Relaxed structures from a DFT study of an adlayer of CH3CH(CH3)O on N/Ti-terminated TiN(100)

They can include metastable forms and reference structures, such as a clean host or a free molecule. Learned potentials proposed many of the starting structures, and made any amorphous part.

A slab (C21H49N48O7Ti48), relaxed in rev-vdW-DF2 with the first 48 atoms held:
173
Lattice="10.7848 0 0 -4.148 9.9552 0 0 0 25" pbc="T T F"
N 0.01 0 6
Ti 2.084 0.415 6
N 4.158 0.83 6
Ti 6.232 1.244 6
N 8.306 1.659 6
Ti -0.405 2.074 6
N 1.669 2.489 6
Ti 3.743 2.904 6
N 5.817 3.318 6
Ti 7.891 3.733 6
N -0.82 4.148 6
Ti 1.254 4.563 6
N 3.328 4.978 6
Ti 5.402 5.392 6
N 7.476 5.807 6
Ti -1.234 6.222 6
N 0.84 6.637 6
Ti 2.914 7.052 6
N 4.988 7.466 6
Ti 7.062 7.881 6
N -1.649 8.296 6
Ti 0.425 8.711 6
N 2.499 9.126 6
Ti 4.573 9.54 6
Ti 0.01 0 8.115
N 2.084 0.415 8.115
Ti 4.158 0.83 8.115
N 6.232 1.244 8.115
Ti 8.306 1.659 8.115
N -0.405 2.074 8.115
Ti 1.669 2.489 8.115
N 3.743 2.904 8.115
Ti 5.817 3.318 8.115
N 7.891 3.733 8.115
Ti -0.82 4.148 8.115
N 1.254 4.563 8.115
Ti 3.328 4.978 8.115
N 5.402 5.392 8.115
Ti 7.476 5.807 8.115
N -1.234 6.222 8.115
Ti 0.84 6.637 8.115
N 2.914 7.052 8.115
Ti 4.988 7.466 8.115
N 7.062 7.881 8.115
Ti -1.649 8.296 8.115
N 0.425 8.711 8.115
Ti 2.499 9.126 8.115
N 4.573 9.54 8.115
N 0.014 0.001 10.232
Ti 2.066 0.454 10.224
N 4.16 0.833 10.237
Ti 6.261 1.278 10.213
Ti -0.403 2.078 10.239
Ti 3.724 2.922 10.242
Ti 7.868 3.71 10.233
N -0.83 4.147 10.241
Ti 1.254 4.548 10.235
N 3.334 4.981 10.234
Ti 5.431 5.387 10.226
Ti -1.239 6.227 10.221
Ti 2.919 7.039 10.214
Ti 7.077 7.868 10.215
Ti 0.402 8.674 10.206
N 2.497 9.125 10.222
Ti 4.587 9.547 10.218
N 8.313 1.653 10.278
N 1.664 2.501 10.25
N 5.808 3.317 10.279
N 7.483 5.799 10.274
N 0.839 6.628 10.266
N 4.996 7.465 10.259
N -1.652 8.303 10.262
Ti 0.048 0.036 12.235
Ti 4.123 0.853 12.202
Ti -0.832 4.122 12.245
Ti 3.329 4.995 12.232
Ti 2.5 9.094 12.209
N 2.089 0.481 12.31
N 6.226 1.22 12.297
N 7.877 3.687 12.301
N 5.416 5.391 12.308
N -1.219 6.218 12.279
N 2.924 7.053 12.277
N 7.07 7.891 12.272
N 0.42 8.73 12.292
N 4.58 9.518 12.296
N -0.393 2.077 12.364
N 3.707 2.907 12.367
N 1.254 4.561 12.356
Ti 7.479 5.812 12.516
Ti 0.826 6.651 12.52
Ti 5.025 7.485 12.511
Ti -1.634 8.289 12.48
Ti 8.282 1.571 12.635
Ti 5.847 3.292 12.564
Ti 1.64 2.577 12.833
H 1.976 9.616 14.172
H 8.83 3.624 14.343
H -0.366 4.566 14.324
H 3.929 4.857 14.274
O 7.692 5.749 14.337
O -1.746 8.373 14.304
H 6.375 9.441 14.299
O 8.247 1.348 14.448
O 5.759 3.17 14.416
O 0.881 6.84 14.37
O 5.058 7.443 14.369
H 1.209 0.588 14.528
H 3.086 8.189 14.505
H 4.27 0.792 14.577
O 1.469 2.719 14.681
H 2.847 6.233 14.753
C -1.284 4.299 14.885
C 2.241 8.791 14.86
C -3.564 9.754 14.946
H 3.83 3.164 14.953
C 3.691 5.608 15.049
H 0.119 8.562 15.121
H 5.823 5.757 15.213
H -1.354 6.415 15.163
C 1.028 7.957 15.241
C -2.042 5.561 15.27
C 4.943 6.407 15.337
H 7.412 7.666 15.3
C -2.723 8.554 15.302
C 4.778 2.792 15.357
C 4.606 1.296 15.502
H 9.776 1.78 15.667
H -0.915 3.738 15.738
H 1.169 5.144 15.707
H 2.617 9.333 15.725
H 0.11 0.212 15.824
H 5.535 0.833 15.839
C 8.754 1.389 15.772
H 4.877 9.177 15.798
H 3.392 5.033 15.921
H 7.491 3.105 16.028
C 1.679 3.034 16.073
H 2.759 3.02 16.191
H 3.828 1.101 16.253
C 8.819 0.041 16.487
C 1.216 4.421 16.525
C 7.933 2.321 16.64
H 5.65 4.282 16.695
C 8.213 5.544 16.706
C 1.126 7.546 16.712
C -2.059 8.693 16.671
H -1.373 9.548 16.698
C 5.023 3.39 16.76
C 4.937 6.933 16.775
H 7.517 4.724 16.885
H 7.694 6.473 16.95
H 2.075 7.045 16.938
H -1.474 7.804 16.916
H 1.548 1.032 16.981
H 0.24 4.386 17.027
H 0.308 6.875 17.001
H 4.039 7.519 16.999
H 5.816 7.558 16.977
H 3.741 9.785 17.032
H 7.124 1.76 17.122
C 1.174 2.042 17.12
H 0.079 2.026 17.2
H 9.607 0.073 17.258
H 4.082 3.68 17.25
H 1.927 4.792 17.28
H 1.061 8.451 17.337
H 5.508 2.674 17.432
H 8.548 2.762 17.441
H -1.732 5.431 17.412
H 4.964 6.084 17.473
H -2.819 8.826 17.459
H 1.556 2.405 18.089

A slab (C21H49N48O7Ti48), relaxed in rev-vdW-DF2 with the first 48 atoms held:
173
Lattice="10.7848 0 0 -4.148 9.9552 0 0 0 25" pbc="T T F"
N 0.01 0 6
Ti 2.084 0.415 6
N 4.158 0.83 6
Ti 6.232 1.244 6
N 8.306 1.659 6
Ti -0.405 2.074 6
N 1.669 2.489 6
Ti 3.743 2.904 6
N 5.817 3.318 6
Ti 7.891 3.733 6
N -0.82 4.148 6
Ti 1.254 4.563 6
N 3.328 4.978 6
Ti 5.402 5.392 6
N 7.476 5.807 6
Ti -1.234 6.222 6
N 0.84 6.637 6
Ti 2.914 7.052 6
N 4.988 7.466 6
Ti 7.062 7.881 6
N -1.649 8.296 6
Ti 0.425 8.711 6
N 2.499 9.126 6
Ti 4.573 9.54 6
Ti 0.01 0 8.115
N 2.084 0.415 8.115
Ti 4.158 0.83 8.115
N 6.232 1.244 8.115
Ti 8.306 1.659 8.115
N -0.405 2.074 8.115
Ti 1.669 2.489 8.115
N 3.743 2.904 8.115
Ti 5.817 3.318 8.115
N 7.891 3.733 8.115
Ti -0.82 4.148 8.115
N 1.254 4.563 8.115
Ti 3.328 4.978 8.115
N 5.402 5.392 8.115
Ti 7.476 5.807 8.115
N -1.234 6.222 8.115
Ti 0.84 6.637 8.115
N 2.914 7.052 8.115
Ti 4.988 7.466 8.115
N 7.062 7.881 8.115
Ti -1.649 8.296 8.115
N 0.425 8.711 8.115
Ti 2.499 9.126 8.115
N 4.573 9.54 8.115
Ti 2.101 0.437 10.224
Ti 6.238 1.23 10.23
Ti -0.411 2.075 10.227
Ti 3.712 2.863 10.214
N 5.809 3.32 10.241
Ti 7.898 3.723 10.229
N -0.825 4.149 10.228
Ti 1.238 4.556 10.212
N 3.336 4.976 10.239
Ti 5.438 5.437 10.218
Ti -1.252 6.229 10.218
Ti 2.934 7.067 10.218
Ti 7.053 7.856 10.232
Ti 0.408 8.71 10.216
N 2.497 9.123 10.225
Ti 4.576 9.531 10.23
N -4.132 9.952 10.24
N 4.161 0.827 10.272
N 8.304 1.652 10.269
N 1.659 2.492 10.269
N 7.481 5.801 10.281
N 0.842 6.636 10.257
N 4.994 7.469 10.269
N -1.657 8.3 10.264
Ti 0.002 0.023 12.241
Ti 5.821 3.308 12.225
Ti -0.829 4.125 12.236
Ti 3.331 4.995 12.196
Ti 2.518 9.103 12.226
N 2.084 0.456 12.28
N 6.236 1.242 12.309
N -0.428 2.067 12.328
N 3.726 2.922 12.321
N 7.877 3.704 12.303
N 1.265 4.577 12.298
N -1.221 6.218 12.28
N 2.951 7.038 12.296
N 7.046 7.872 12.291
N 0.424 8.705 12.277
N 4.575 9.534 12.328
N 5.406 5.388 12.371
Ti 4.136 0.833 12.543
Ti 0.838 6.628 12.505
Ti -1.637 8.3 12.469
Ti 8.282 1.63 12.637
Ti 1.663 2.528 12.596
Ti 7.495 5.798 12.568
Ti 5.029 7.452 12.669
H -0.139 4.728 14.234
H 1.839 9.398 14.181
H 9.131 3.683 14.343
O 0.901 6.723 14.343
O -1.781 8.446 14.271
H 6.274 9.317 14.267
H 0.974 0.656 14.446
O 4.287 0.854 14.395
O 1.487 2.601 14.431
O 7.777 5.723 14.405
O 8.215 1.603 14.47
H 6.217 3.143 14.454
O 5.104 7.56 14.524
H 3.019 8.025 14.466
H 4.415 3.28 14.618
C -1.016 4.432 14.834
C 2.211 8.63 14.882
C -3.702 9.755 14.879
H 2.58 4.884 14.98
H 4.449 5.147 15.041
H -1.226 6.54 14.952
H 6.202 0.997 15.116
C 5.329 2.899 15.076
C -1.832 5.665 15.214
H 0.12 8.384 15.214
C 5.211 1.416 15.315
C 1.033 7.773 15.286
C -2.713 8.684 15.295
H 7.528 7.742 15.453
H 6.103 5.398 15.599
H 10.702 0.191 15.746
H 9.773 1.919 15.702
C 2.007 2.912 15.711
H -0.577 3.924 15.691
H 2.61 9.185 15.726
C 8.7 1.701 15.802
H 2.99 2.433 15.756
C 5.052 5.595 15.827
C 4.842 7.071 15.843
C 2.144 4.409 15.867
H 5.501 3.425 16.013
H 7.774 3.652 15.967
H 1.165 4.866 16.006
H 3.785 7.295 16.045
H 4.595 9.508 15.971
H 2.623 0.14 16.376
C 8.539 0.419 16.596
C 8.047 2.815 16.604
C -1.986 9.123 16.56
H 2.761 4.641 16.744
C -2.135 5.766 16.724
C 1.174 7.278 16.728
C 4.859 1.09 16.77
H 4.782 5.15 16.796
H -1.194 8.421 16.84
H 4.718 0.014 16.908
H 0.943 1.354 16.875
C 1.204 2.411 16.923
H 2.119 6.75 16.901
H 6.066 8.612 16.907
H 7.531 0.33 17.024
H 7.731 5.252 17.017
H 0.35 6.611 17.008
H -2.225 6.805 17.045
C 5.652 7.619 17.041
H 3.952 1.6 17.121
H 7.145 2.471 17.119
H 0.29 2.999 17.087
H -1.312 5.318 17.301
H 6.474 6.943 17.294
H 9.239 0.438 17.446
H 5.675 1.407 17.432
H 8.745 3.161 17.38
H 1.15 8.141 17.411
H -2.679 9.208 17.411
H 1.835 2.553 17.817
H 4.976 7.659 17.911

A slab (C24H56N48O8Ti48), relaxed in rev-vdW-DF2 with the first 48 atoms held:
184
Lattice="10.7848 0 0 -4.148 9.9552 0 0 0 25" pbc="T T F"
N 0.01 0 6
Ti 2.084 0.415 6
N 4.158 0.83 6
Ti 6.232 1.244 6
N 8.306 1.659 6
Ti -0.405 2.074 6
N 1.669 2.489 6
Ti 3.743 2.904 6
N 5.817 3.318 6
Ti 7.891 3.733 6
N -0.82 4.148 6
Ti 1.254 4.563 6
N 3.328 4.978 6
Ti 5.402 5.392 6
N 7.476 5.807 6
Ti -1.234 6.222 6
N 0.84 6.637 6
Ti 2.914 7.052 6
N 4.988 7.466 6
Ti 7.062 7.881 6
N -1.649 8.296 6
Ti 0.425 8.711 6
N 2.499 9.126 6
Ti 4.573 9.54 6
Ti 0.01 0 8.115
N 2.084 0.415 8.115
Ti 4.158 0.83 8.115
N 6.232 1.244 8.115
Ti 8.306 1.659 8.115
N -0.405 2.074 8.115
Ti 1.669 2.489 8.115
N 3.743 2.904 8.115
Ti 5.817 3.318 8.115
N 7.891 3.733 8.115
Ti -0.82 4.148 8.115
N 1.254 4.563 8.115
Ti 3.328 4.978 8.115
N 5.402 5.392 8.115
Ti 7.476 5.807 8.115
N -1.234 6.222 8.115
Ti 0.84 6.637 8.115
N 2.914 7.052 8.115
Ti 4.988 7.466 8.115
N 7.062 7.881 8.115
Ti -1.649 8.296 8.115
N 0.425 8.711 8.115
Ti 2.499 9.126 8.115
N 4.573 9.54 8.115
N 0.002 0.004 10.232
Ti 2.078 0.43 10.217
N 4.163 0.824 10.206
Ti 6.253 1.229 10.213
Ti -0.393 2.099 10.236
Ti 3.725 2.907 10.208
Ti 7.905 3.716 10.212
Ti 1.238 4.539 10.231
N 3.324 4.987 10.23
Ti 5.397 5.422 10.231
N 7.482 5.804 10.216
Ti -1.212 6.211 10.224
Ti 2.935 7.084 10.248
N 4.985 7.469 10.242
Ti 7.038 7.878 10.233
Ti 0.441 8.682 10.221
Ti 4.556 9.504 10.245
N 8.318 1.645 10.27
N 1.662 2.491 10.255
N 5.818 3.32 10.258
N -0.818 4.145 10.277
N 0.857 6.626 10.277
N -1.65 8.292 10.269
N 2.498 9.123 10.289
Ti 4.117 0.861 12.195
Ti 3.373 4.965 12.232
Ti 7.439 5.822 12.212
Ti -4.105 9.937 12.234
N 2.091 0.444 12.272
N 6.213 1.255 12.285
N -0.376 2.084 12.349
N 3.72 2.894 12.261
N 7.887 3.725 12.256
N 1.264 4.519 12.304
N 5.399 5.433 12.325
N -1.231 6.222 12.281
N 7.024 7.875 12.315
N 0.415 8.685 12.279
N 4.576 9.487 12.344
N 2.961 7.077 12.371
Ti 8.3 1.65 12.493
Ti 5.847 3.293 12.452
Ti 0.853 6.602 12.522
Ti -1.62 8.273 12.486
Ti -0.834 4.147 12.605
Ti 2.465 9.15 12.643
Ti 1.636 2.532 12.732
Ti 4.951 7.508 12.876
H -0.038 9.793 14.003
H 3.383 3.828 14.127
H 7.827 6.546 14.071
H 1.091 0.534 14.169
H 4.192 1.702 14.187
H 7.472 4.717 14.231
O 8.291 1.614 14.27
O 5.75 3.443 14.317
H 3.542 5.656 14.302
O 0.934 6.463 14.303
O -1.767 8.37 14.342
H 6.255 9.371 14.253
O -0.952 4.347 14.461
O 2.241 9.434 14.485
C 4.321 0.707 14.645
O 1.692 2.585 14.607
C 7.843 5.64 14.7
C 3.718 4.66 14.75
H 5.656 5.398 14.808
O 4.968 7.58 14.78
C -3.652 9.797 14.769
H 6.303 1.448 14.956
H -0.954 6.304 14.968
C 5.18 4.464 15.11
C 5.73 0.549 15.201
C -1.54 5.416 15.213
H 9.897 2.097 15.314
C -2.775 8.677 15.287
H 3.537 0.622 15.389
H 2.439 7.077 15.415
H 7.356 7.806 15.364
C 8.886 1.74 15.527
H 7.154 5.875 15.5
H 0.071 0.429 15.567
H 3.047 4.613 15.587
C 1.426 6.714 15.592
H 0.487 8.628 15.611
H 4.755 9.539 15.618
H 7.934 3.628 15.824
H 1.827 1.083 15.927
H 1.201 4.604 15.946
C 1.812 2.167 15.985
H 3.968 2.478 16.097
H 4.432 6.181 16.129
C 4.762 7.21 16.182
C 0.572 7.76 16.245
C 8.861 0.438 16.289
H 2.997 8.48 16.328
C 8.112 2.712 16.366
H -0.084 3.15 16.404
H -0.425 7.364 16.372
C 1.434 5.501 16.521
H 7.15 2.272 16.6
C 5.467 4.251 16.612
C 3.086 2.538 16.721
C -2.24 8.95 16.711
H -1.285 9.478 16.714
C 5.615 0.472 16.753
C -1.585 5.292 16.764
H 7.94 0.404 16.855
C 0.662 2.563 16.93
H 5.497 3.197 16.874
H 6.434 4.67 16.896
H 6.861 6.74 16.867
H 9.669 0.377 17.031
H 2.401 5.389 17.025
C 3.662 7.929 16.981
H 4.639 0.113 17.084
H 8.203 5.055 17.143
C 5.956 7.28 17.14
H 5.712 1.481 17.168
H 3.026 3.525 17.182
H -0.908 4.544 17.167
H -1.312 6.246 17.226
H 0.96 8.011 17.239
H 8.624 2.895 17.319
H 4.71 4.718 17.253
H 0.702 5.613 17.323
H -2.098 8.02 17.274
H 6.215 8.321 17.348
H -2.959 9.554 17.28
H 2.21 9.812 17.255
H 0.178 1.679 17.361
H 3.196 1.818 17.548
H 3.092 7.178 17.542
H 4.088 8.61 17.725
H 1.036 3.162 17.772
H 5.603 6.843 18.088

A slab (C24H56N48O8Ti48), relaxed in rev-vdW-DF2 with the first 48 atoms held:
184
Lattice="10.7848 0 0 -4.148 9.9552 0 0 0 25" pbc="T T F"
N 0.01 0 6
Ti 2.084 0.415 6
N 4.158 0.83 6
Ti 6.232 1.244 6
N 8.306 1.659 6
Ti -0.405 2.074 6
N 1.669 2.489 6
Ti 3.743 2.904 6
N 5.817 3.318 6
Ti 7.891 3.733 6
N -0.82 4.148 6
Ti 1.254 4.563 6
N 3.328 4.978 6
Ti 5.402 5.392 6
N 7.476 5.807 6
Ti -1.234 6.222 6
N 0.84 6.637 6
Ti 2.914 7.052 6
N 4.988 7.466 6
Ti 7.062 7.881 6
N -1.649 8.296 6
Ti 0.425 8.711 6
N 2.499 9.126 6
Ti 4.573 9.54 6
Ti 0.01 0 8.115
N 2.084 0.415 8.115
Ti 4.158 0.83 8.115
N 6.232 1.244 8.115
Ti 8.306 1.659 8.115
N -0.405 2.074 8.115
Ti 1.669 2.489 8.115
N 3.743 2.904 8.115
Ti 5.817 3.318 8.115
N 7.891 3.733 8.115
Ti -0.82 4.148 8.115
N 1.254 4.563 8.115
Ti 3.328 4.978 8.115
N 5.402 5.392 8.115
Ti 7.476 5.807 8.115
N -1.234 6.222 8.115
Ti 0.84 6.637 8.115
N 2.914 7.052 8.115
Ti 4.988 7.466 8.115
N 7.062 7.881 8.115
Ti -1.649 8.296 8.115
N 0.425 8.711 8.115
Ti 2.499 9.126 8.115
N 4.573 9.54 8.115
N 0.004 0.005 10.228
Ti 2.078 0.443 10.235
N 4.164 0.825 10.221
Ti 6.255 1.24 10.225
Ti -0.387 2.098 10.238
N 1.663 2.487 10.232
Ti 3.719 2.897 10.219
Ti 7.907 3.707 10.22
Ti 1.241 4.525 10.237
N 3.322 4.981 10.229
Ti 5.394 5.412 10.233
N 7.481 5.801 10.215
Ti -1.212 6.212 10.215
Ti 2.934 7.075 10.238
N 4.98 7.466 10.24
Ti 7.036 7.877 10.212
Ti 0.445 8.691 10.217
Ti 4.557 9.513 10.237
N 8.322 1.647 10.281
N 5.818 3.319 10.267
N -0.82 4.146 10.281
N 0.857 6.623 10.274
N -1.647 8.298 10.259
N 2.501 9.125 10.282
Ti 4.108 0.867 12.218
Ti 3.357 4.938 12.231
Ti 7.429 5.843 12.21
Ti -4.106 9.928 12.228
N 2.067 0.455 12.332
N 6.231 1.264 12.3
N 3.703 2.879 12.279
N 7.888 3.717 12.273
N 1.261 4.499 12.321
N 5.387 5.427 12.322
N -1.237 6.238 12.28
N 2.953 7.065 12.35
N 7.025 7.855 12.255
N 0.428 8.694 12.266
N 4.582 9.491 12.322
N -0.361 2.088 12.355
Ti -1.595 8.268 12.436
Ti 8.338 1.636 12.547
Ti 5.863 3.295 12.466
Ti 0.863 6.612 12.51
Ti -0.844 4.176 12.59
Ti 2.486 9.15 12.587
Ti 4.904 7.492 12.841
Ti 1.573 2.516 12.884
H 6.805 8.794 13.945
H 3.41 3.801 14.073
H 7.451 4.874 14.111
H 0.041 9.792 14.086
H 7.705 6.737 14.162
O 8.486 1.562 14.33
H 4.289 1.698 14.255
O 5.739 3.469 14.33
O 0.955 6.493 14.287
O -1.701 8.403 14.301
O -1.001 4.447 14.424
H 3.437 5.617 14.366
O 2.368 9.423 14.433
H 0.071 0.586 14.521
C 4.476 0.706 14.704
C 7.79 5.763 14.672
O 4.864 7.582 14.717
H 6.462 1.458 14.817
O 1.499 2.631 14.774
C 3.669 4.61 14.761
H 5.583 5.42 14.822
C -3.789 9.504 14.757
H 2.274 0.371 14.851
H -0.992 6.406 14.895
C 5.92 0.567 15.135
C 5.133 4.472 15.123
C -2.326 9.368 15.118
C -1.582 5.527 15.16
H -0.855 2.462 15.36
H 2.47 7.108 15.393
H 7.091 5.829 15.494
H 6.318 9.141 15.51
H 3.812 0.641 15.557
C 8.994 1.942 15.589
H 7.804 3.723 15.63
H 2.99 4.448 15.58
C 1.456 6.748 15.57
H 0.586 8.691 15.621
H 1.13 4.658 15.933
H 1.339 1.185 16.148
H 3.752 2.421 16.084
H 4.411 6.245 16.147
C 4.728 7.283 16.138
H 4.635 9.834 16.065
C 1.573 2.241 16.18
H -0.413 7.421 16.249
C 0.599 7.793 16.213
C 8.012 2.865 16.252
H 3 8.605 16.307
H 7.084 2.337 16.403
C 9.198 0.763 16.543
C 1.437 5.54 16.5
H 6.906 7.043 16.544
C 5.387 4.27 16.631
C -2.109 9.089 16.616
C 5.93 0.564 16.681
C -1.605 5.409 16.706
H 10.244 0.588 16.79
C 2.952 2.418 16.812
H -2.231 8.026 16.832
H 5.379 3.219 16.907
H 6.354 4.675 16.942
H 5.538 1.537 16.992
H -0.397 2.962 16.986
H 2.411 5.373 16.976
C 5.988 7.396 17.002
C 3.656 8.031 16.952
H -1.112 9.388 16.957
H 6.912 0.455 17.132
H -0.922 4.655 17.083
H 8.185 5.183 17.095
H 1.113 9.789 17.133
H 8.371 3.16 17.244
H 4.616 4.763 17.239
H -1.312 6.356 17.173
H 0.927 7.978 17.244
H -2.844 9.621 17.237
C 0.625 2.772 17.285
H 0.731 5.7 17.318
H 6.147 8.425 17.338
H 3.005 3.351 17.383
H 8.68 0.937 17.496
H 3.131 1.602 17.53
H 3.059 7.301 17.515
H 4.106 8.701 17.691
H 1.017 3.658 17.79
H 5.806 6.797 17.909
H 0.598 1.972 18.045

A slab (C24H56N48O8Ti48), relaxed in rev-vdW-DF2 with the first 48 atoms held:
184
Lattice="10.7848 0 0 -4.148 9.9552 0 0 0 25" pbc="T T F"
N 0.01 0 6
Ti 2.084 0.415 6
N 4.158 0.83 6
Ti 6.232 1.244 6
N 8.306 1.659 6
Ti -0.405 2.074 6
N 1.669 2.489 6
Ti 3.743 2.904 6
N 5.817 3.318 6
Ti 7.891 3.733 6
N -0.82 4.148 6
Ti 1.254 4.563 6
N 3.328 4.978 6
Ti 5.402 5.392 6
N 7.476 5.807 6
Ti -1.234 6.222 6
N 0.84 6.637 6
Ti 2.914 7.052 6
N 4.988 7.466 6
Ti 7.062 7.881 6
N -1.649 8.296 6
Ti 0.425 8.711 6
N 2.499 9.126 6
Ti 4.573 9.54 6
Ti 0.01 0 8.115
N 2.084 0.415 8.115
Ti 4.158 0.83 8.115
N 6.232 1.244 8.115
Ti 8.306 1.659 8.115
N -0.405 2.074 8.115
Ti 1.669 2.489 8.115
N 3.743 2.904 8.115
Ti 5.817 3.318 8.115
N 7.891 3.733 8.115
Ti -0.82 4.148 8.115
N 1.254 4.563 8.115
Ti 3.328 4.978 8.115
N 5.402 5.392 8.115
Ti 7.476 5.807 8.115
N -1.234 6.222 8.115
Ti 0.84 6.637 8.115
N 2.914 7.052 8.115
Ti 4.988 7.466 8.115
N 7.062 7.881 8.115
Ti -1.649 8.296 8.115
N 0.425 8.711 8.115
Ti 2.499 9.126 8.115
N 4.573 9.54 8.115
N 0.002 0.001 10.228
Ti 2.084 0.419 10.22
N 4.163 0.82 10.211
Ti 6.249 1.232 10.21
Ti -0.396 2.099 10.228
Ti 3.723 2.903 10.209
Ti 7.907 3.724 10.212
Ti 1.235 4.549 10.234
N 3.323 4.983 10.226
Ti 5.398 5.424 10.228
N 7.486 5.806 10.222
Ti -1.202 6.22 10.236
Ti 2.922 7.078 10.244
N 4.98 7.467 10.245
Ti 7.041 7.874 10.223
Ti 0.447 8.673 10.235
Ti 4.552 9.502 10.229
N 8.316 1.648 10.261
N 1.662 2.487 10.26
N 5.818 3.323 10.257
N -0.818 4.149 10.279
N 0.857 6.624 10.287
N -1.645 8.292 10.272
N 2.497 9.123 10.285
Ti 4.124 0.869 12.204
Ti 3.37 4.949 12.224
Ti 7.435 5.844 12.22
Ti -4.12 9.914 12.225
N 2.078 0.43 12.292
N 6.219 1.261 12.273
N -0.39 2.081 12.311
N 3.718 2.894 12.265
N 7.889 3.728 12.254
N 1.263 4.524 12.311
N 5.399 5.434 12.313
N -1.219 6.234 12.317
N 7.019 7.874 12.303
N 0.432 8.674 12.303
N 4.577 9.493 12.32
Ti 5.851 3.306 12.436
N 2.945 7.074 12.357
Ti 8.309 1.649 12.475
Ti -1.606 8.28 12.486
Ti -0.833 4.156 12.592
Ti 0.899 6.581 12.636
Ti 2.47 9.157 12.621
Ti 1.615 2.487 12.67
Ti 4.925 7.518 12.829
H 4.405 1.776 14.108
H 7.523 4.809 14.099
H -0.03 9.876 14.094
H 0.255 0.625 14.168
O 8.331 1.6 14.248
H 3.244 3.896 14.23
H 3.604 5.707 14.189
H 7.719 6.674 14.211
O 5.717 3.463 14.304
O -1.764 8.472 14.331
O -0.946 4.382 14.443
O 1.098 6.34 14.442
O 1.55 2.43 14.531
H 6.483 8.804 14.494
O 2.312 9.441 14.46
C 4.461 0.814 14.642
C 3.701 4.752 14.737
C 7.837 5.686 14.692
O 4.843 7.637 14.718
H 5.662 5.406 14.803
C -3.781 9.698 14.829
H 2.276 0.473 14.89
H 6.457 1.446 14.939
H -0.944 6.353 14.88
C 5.157 4.483 15.095
C 5.854 0.57 15.18
C -1.525 5.476 15.167
C -2.33 9.475 15.156
H 9.881 2.099 15.346
H 3.751 0.92 15.446
H 0.418 8.678 15.377
C 8.852 1.786 15.529
H 7.154 5.699 15.529
H 2.467 7.336 15.487
H 3.085 4.928 15.603
H 10.63 0.079 15.71
H 8.027 3.752 15.691
H 1.473 4.051 15.678
C 1.503 6.869 15.701
H 4.539 9.61 15.759
H 3.763 2.732 15.943
C 1.592 2.983 15.857
H 4.725 6.236 16.137
C 4.934 7.294 16.134
H 7.124 7.4 16.058
C 0.488 7.891 16.11
C 8.056 2.834 16.249
H -0.484 7.427 16.155
H 7.038 2.481 16.327
C 8.769 0.541 16.388
C 2.893 2.675 16.582
C 5.408 4.254 16.606
C 5.738 0.481 16.732
H -0.433 3.003 16.733
C -1.534 5.394 16.721
C -2.054 9.249 16.653
C 6.305 7.519 16.755
H 3.027 8.223 16.824
C 0.549 2.59 16.906
H 5.367 3.197 16.872
H 6.392 4.625 16.91
H 0.798 5.202 16.942
C 1.606 5.925 16.927
H -1.045 9.565 16.922
H 7.905 0.596 17.041
H 0.48 1.507 17.034
H 2.852 1.679 17.04
H -2.152 8.207 16.962
H 4.707 0.324 17.056
H 9.627 0.467 17.07
H -0.866 4.637 17.124
H 8.256 5.179 17.121
H 2.553 5.396 17.054
H 0.707 8.281 17.105
H 6.045 1.427 17.193
H 4.661 4.761 17.231
H -1.232 6.347 17.167
C 3.967 7.849 17.21
H 6.368 8.518 17.191
H 2.189 9.656 17.194
H 8.428 2.989 17.271
H -2.749 9.837 17.264
H 3.01 3.386 17.41
H 6.438 6.805 17.584
H 1.489 6.539 17.83
H 4.431 8.636 17.81
H 0.908 2.994 17.867
H 3.751 7.018 17.896
